Relaxed structures: Pmmn RuB2(110) on Fm-3m CdF2(111)

4 cells of RuB2(110) on 7 of CdF2(111), with [1-11] along [1-21]; the film is strained by +3.3% and −3.7% in the plane and +0.4% along its normal. The learned potential PET-MAD placed the film on the substrate, for up to three pairs of terminations. DFT then relaxed up to 6 Å on each side of the interface, with the rest of the substrate held and the rest of the film rigid, and the same atoms of each slab alone.

The interface (80 B, 42 Cd, 84 F and 40 Ru atoms), relaxed in r2SCAN+rVV10:
246
Lattice="0 6.5872 0 -13.311 -3.2936 0 0 0 43.2" pbc="T T F"
F -13.309 -3.29 6.806
F -11.408 0.004 6.806
F -7.605 0.004 6.806
F -3.802 0.004 6.806
F -9.506 3.297 6.806
F -5.703 3.297 6.806
F -1.9 3.297 6.806
Cd -11.406 -2.194 7.584
Cd -13.307 1.1 7.584
Cd -9.504 1.1 7.584
Cd -5.701 1.1 7.584
Cd -1.898 1.1 7.584
Cd -7.603 4.394 7.584
Cd -3.8 4.394 7.584
F -13.309 -1.096 8.379
F -9.506 -1.096 8.379
F -5.703 -1.096 8.379
F -11.407 2.197 8.379
F -7.604 2.197 8.379
F -3.801 2.197 8.379
F -1.899 5.491 8.379
F -11.408 -2.195 9.923
F -9.507 1.099 9.923
F -5.704 1.099 9.923
F -1.901 1.099 9.923
F -7.605 4.393 9.923
F -3.802 4.393 9.923
F 0.001 4.393 9.923
Cd -9.507 -1.098 10.686
Cd -5.704 -1.098 10.686
Cd -11.409 2.196 10.686
Cd -7.606 2.196 10.686
Cd -3.803 2.196 10.686
Cd 0.001 2.196 10.686
Cd -1.901 5.489 10.686
F -11.41 0 11.468
F -7.607 0 11.468
F -3.804 0 11.468
F 0 0 11.468
F -9.508 3.293 11.468
F -5.705 3.293 11.468
F -1.902 3.293 11.468
F -9.508 -1.098 13.007
F -5.705 -1.098 13.007
F -11.409 2.196 13.007
F -7.606 2.196 13.007
F -3.803 2.196 13.007
F 0 2.196 13.007
F -1.902 5.489 13.007
Cd -11.409 0 13.784
Cd -7.606 0 13.784
Cd -3.803 0 13.784
Cd 0 0 13.784
Cd -9.508 3.294 13.784
Cd -5.705 3.294 13.784
Cd -1.902 3.294 13.784
F -11.409 -2.196 14.56
F -9.508 1.098 14.56
F -5.705 1.098 14.56
F -1.902 1.098 14.56
F -7.606 4.391 14.56
F -3.803 4.391 14.56
F 0 4.391 14.56
F -11.409 0 16.113
F -7.606 0 16.113
F -3.803 0 16.113
F 0 0 16.113
F -9.508 3.294 16.113
F -5.705 3.294 16.113
F -1.902 3.294 16.113
Cd -11.409 -2.196 16.889
Cd -9.508 1.098 16.889
Cd -5.705 1.098 16.889
Cd -1.902 1.098 16.889
Cd -7.606 4.391 16.889
Cd -3.803 4.391 16.889
Cd 0 4.391 16.889
F -9.508 -1.098 17.665
F -5.705 -1.098 17.665
F -11.409 2.196 17.665
F -7.606 2.196 17.665
F -3.803 2.196 17.665
F 0 2.196 17.665
F -1.902 5.489 17.665
F -3.812 4.371 19.148
F -11.42 -2.258 19.247
F -13.29 1.065 19.222
F -5.695 1.175 19.202
F -1.803 1.166 19.232
F -7.66 4.351 19.205
F -9.543 1.077 19.272
Cd -5.598 -1.044 19.91
Cd -1.819 5.582 19.939
Cd -9.56 -1.139 20.01
Cd -7.66 2.21 19.962
Cd -3.797 2.172 19.959
Cd -13.255 -1.16 20.08
Cd -11.408 2.129 20.141
F -7.479 -0.067 20.61
F -3.693 -0.011 20.617
F -5.688 3.409 20.715
F -2.007 3.456 20.652
F -11.486 -0.051 20.872
F -13.259 3.114 20.93
F -9.554 3.279 20.918
F -9.346 -0.87 22.243
F -7.593 2.077 22.2
F -3.967 2.027 22.331
F -0.605 1.97 22.268
F -5.403 -0.857 22.389
F -1.899 5.762 22.643
F -11.476 -2.193 22.718
F -11.249 1.863 22.675
Cd -2.022 3.555 22.797
Cd -7.392 -0.067 22.858
Cd -5.682 3.453 22.896
Cd -9.575 3.323 23.277
Cd -13.262 -3.185 23.487
Cd -11.115 -0.177 23.452
Cd -3.758 0.115 23.623
F -7.559 4.368 23.553
F -3.818 4.162 23.938
F -8.911 0.835 24.233
F -0.041 3.777 24.153
F -6.346 1.786 24.286
F -2.179 2.002 24.343
B -13.186 0.318 25.595
B -9.048 0.617 25.667
B -6.46 1.872 25.721
B -9.854 -2.168 25.779
B -2.369 2.197 25.752
B -12.396 3.055 25.807
B -3.158 -0.496 25.909
B -5.787 4.679 25.981
Ru -10.939 -0.322 26.276
Ru -4.25 1.281 26.348
Ru -0.225 1.585 26.347
Ru -10.29 2.462 26.276
Ru -7.618 3.78 26.264
Ru -3.665 4.056 26.295
Ru -0.95 5.489 26.311
Ru -6.927 -0.108 26.405
B -11.425 -2.335 26.644
B -8.867 -0.958 26.587
B -12.182 1.463 26.566
B -8.075 1.737 26.644
B -5.541 3.061 26.625
B -1.415 3.419 26.595
B -4.775 -0.721 26.669
B -2.173 0.685 26.726
B -9.975 -0.552 28.159
B -7.422 0.824 28.195
B -3.324 1.089 28.217
B -13.297 1.906 28.163
B -0.741 2.472 28.163
B -10.729 3.284 28.171
B -6.668 3.564 28.168
B -4.07 4.919 28.195
Ru -11.867 -1.516 28.684
Ru -7.967 -1.195 28.726
Ru -5.22 0.124 28.705
Ru -1.28 0.447 28.724
Ru -11.258 1.273 28.669
Ru -8.548 2.611 28.68
Ru -4.603 2.916 28.688
Ru -1.879 4.248 28.655
B -9.832 -2.13 29.165
B -3.169 -0.498 29.173
B -13.146 0.336 29.157
B -9.064 0.608 29.157
B -6.493 1.985 29.166
B -2.385 2.256 29.167
B -12.376 3.068 29.158
B -5.742 4.707 29.158
B -10.922 -1.687 30.634
B -8.363 -0.313 30.633
B -4.267 -0.04 30.634
B -1.707 1.334 30.633
B -11.69 2.157 30.633
B -7.594 2.43 30.634
B -5.035 3.804 30.633
B -0.939 4.077 30.634
Ru -12.81 -2.637 31.113
Ru -6.155 -0.99 31.113
Ru -12.196 0.147 31.125
Ru -9.483 1.48 31.113
Ru -5.54 1.793 31.125
Ru -2.827 3.127 31.113
Ru -8.868 4.264 31.125
Ru -2.212 5.91 31.125
B -9.991 -0.531 31.607
B -7.428 0.845 31.607
B -3.336 1.115 31.607
B -0.772 2.492 31.607
B -10.756 3.316 31.607
B -6.663 3.586 31.607
B -4.1 4.962 31.607
B -0.008 5.233 31.607
B -11.859 -2.824 33.069
B -9.298 -1.448 33.074
B -5.204 -1.177 33.069
B -2.642 0.199 33.074
B -12.625 1.023 33.074
B -8.532 1.293 33.069
B -5.97 2.67 33.074
B -1.876 2.94 33.069
Ru -13.141 -0.977 33.534
Ru -10.415 0.355 33.506
Ru -6.485 0.67 33.534
Ru -3.759 2.002 33.506
Ru -9.813 3.14 33.534
Ru -7.087 4.472 33.506
Ru -3.157 4.787 33.534
Ru -0.431 6.119 33.506
B -10.944 -1.65 34.041
B -8.371 -0.283 34.049
B -4.288 -0.003 34.041
B -1.715 1.364 34.049
B -11.698 2.188 34.049
B -7.616 2.467 34.041
B -5.043 3.834 34.049
B -0.961 4.114 34.041
B -6.916 1.495 35.646
B -0.261 3.142 35.646
B -10.244 3.965 35.646
B -3.588 5.612 35.646
B -9.517 0.15 35.658
B -2.861 1.796 35.658
B -12.844 2.62 35.658
B -6.189 4.267 35.658
Ru -11.403 -0.807 35.932
Ru -4.747 0.84 35.932
Ru -8.075 3.31 35.932
Ru -1.419 4.957 35.932
Ru -7.455 -0.5 35.951
Ru -0.8 1.146 35.951
Ru -10.783 1.97 35.951
Ru -4.127 3.617 35.951
B -11.863 -2.741 36.341
B -5.207 -1.094 36.341
B -8.535 1.376 36.341
B -1.879 3.023 36.341
B -9.256 -1.415 36.35
B -2.6 0.232 36.35
B -12.584 1.055 36.35
B -5.928 2.702 36.35

The strained slab of Pmmn RuB2(110) alone (80 B and 40 Ru atoms), relaxed in r2SCAN+rVV10:
120
Lattice="0 6.5872 0 -13.311 -3.2936 0 0 0 24" pbc="T T F"
B -8.724 -0.999 6.731
B -2.069 0.647 6.734
B -9.774 -2.252 6.764
B -3.118 -0.605 6.764
B -13.104 0.258 6.765
B -9.006 0.621 6.778
B -6.449 1.905 6.765
B -2.351 2.268 6.778
B -12.311 3.035 6.791
B -5.656 4.682 6.791
Ru -10.828 -0.356 7.165
Ru -6.885 -0.04 7.187
Ru -4.172 1.291 7.165
Ru -0.229 1.607 7.187
Ru -7.49 3.747 7.155
Ru -0.834 5.394 7.155
Ru -10.233 2.408 7.259
Ru -3.578 4.054 7.259
B -11.362 -2.351 7.534
B -4.707 -0.704 7.534
B -12.103 1.453 7.479
B -5.448 3.1 7.479
B -8.045 1.766 7.566
B -1.389 3.413 7.565
B -9.967 -0.556 9.076
B -7.386 0.777 9.077
B -3.312 1.091 9.076
B -13.284 1.912 9.073
B -0.73 2.424 9.077
B -10.707 3.273 9.108
B -6.628 3.559 9.073
B -4.052 4.92 9.108
Ru -11.852 -1.513 9.587
Ru -5.197 0.134 9.587
Ru -11.238 1.254 9.627
Ru -8.515 2.605 9.592
Ru -4.583 2.901 9.627
Ru -1.86 4.251 9.592
Ru -7.88 -1.211 9.663
Ru -1.224 0.436 9.663
B -9.776 -2.121 10.043
B -3.121 -0.474 10.043
B -9.02 0.589 10.041
B -2.364 2.236 10.041
B -13.126 0.325 10.06
B -6.471 1.972 10.06
B -12.355 3.06 10.06
B -5.7 4.707 10.06
B -10.9 -1.7 11.537
B -8.34 -0.327 11.537
B -4.244 -0.053 11.537
B -1.685 1.32 11.537
B -11.668 2.144 11.537
B -7.572 2.417 11.537
B -5.012 3.79 11.537
B -0.917 4.064 11.537
Ru -12.788 -2.65 12.017
Ru -6.133 -1.003 12.017
Ru -12.173 0.133 12.029
Ru -9.46 1.467 12.017
Ru -5.518 1.78 12.029
Ru -2.805 3.114 12.017
Ru -8.845 4.25 12.029
Ru -2.19 5.897 12.029
B -9.969 -0.545 12.51
B -7.405 0.832 12.51
B -3.313 1.102 12.51
B -13.296 1.925 12.51
B -0.75 2.479 12.51
B -10.733 3.302 12.51
B -6.641 3.572 12.51
B -4.078 4.949 12.51
B -11.837 -2.838 13.973
B -9.275 -1.461 13.978
B -5.181 -1.191 13.973
B -2.62 0.186 13.978
B -12.603 1.009 13.978
B -8.509 1.279 13.973
B -5.947 2.656 13.978
B -1.854 2.926 13.973
Ru -13.118 -0.99 14.438
Ru -10.392 0.342 14.41
Ru -6.463 0.656 14.438
Ru -3.737 1.989 14.41
Ru -9.79 3.127 14.438
Ru -7.065 4.459 14.41
Ru -3.135 4.773 14.438
Ru -0.409 6.106 14.41
B -10.922 -1.663 14.944
B -4.266 -0.017 14.944
B -7.594 2.454 14.944
B -0.938 4.101 14.944
B -8.348 -0.296 14.953
B -1.693 1.351 14.953
B -11.676 2.174 14.953
B -5.021 3.821 14.953
B -6.894 1.481 16.55
B -0.238 3.128 16.55
B -10.222 3.951 16.55
B -3.566 5.598 16.55
B -9.494 0.136 16.561
B -2.839 1.783 16.561
B -12.822 2.606 16.561
B -6.167 4.253 16.561
Ru -11.38 -0.82 16.835
Ru -4.725 0.827 16.835
Ru -8.052 3.297 16.835
Ru -1.397 4.944 16.835
Ru -7.433 -0.514 16.855
Ru -0.777 1.133 16.855
Ru -10.76 1.956 16.855
Ru -4.105 3.603 16.855
B -11.84 -2.755 17.245
B -5.185 -1.108 17.245
B -8.512 1.362 17.245
B -1.857 3.009 17.245
B -9.233 -1.429 17.254
B -2.578 0.218 17.254
B -12.561 1.042 17.254
B -5.906 2.689 17.254
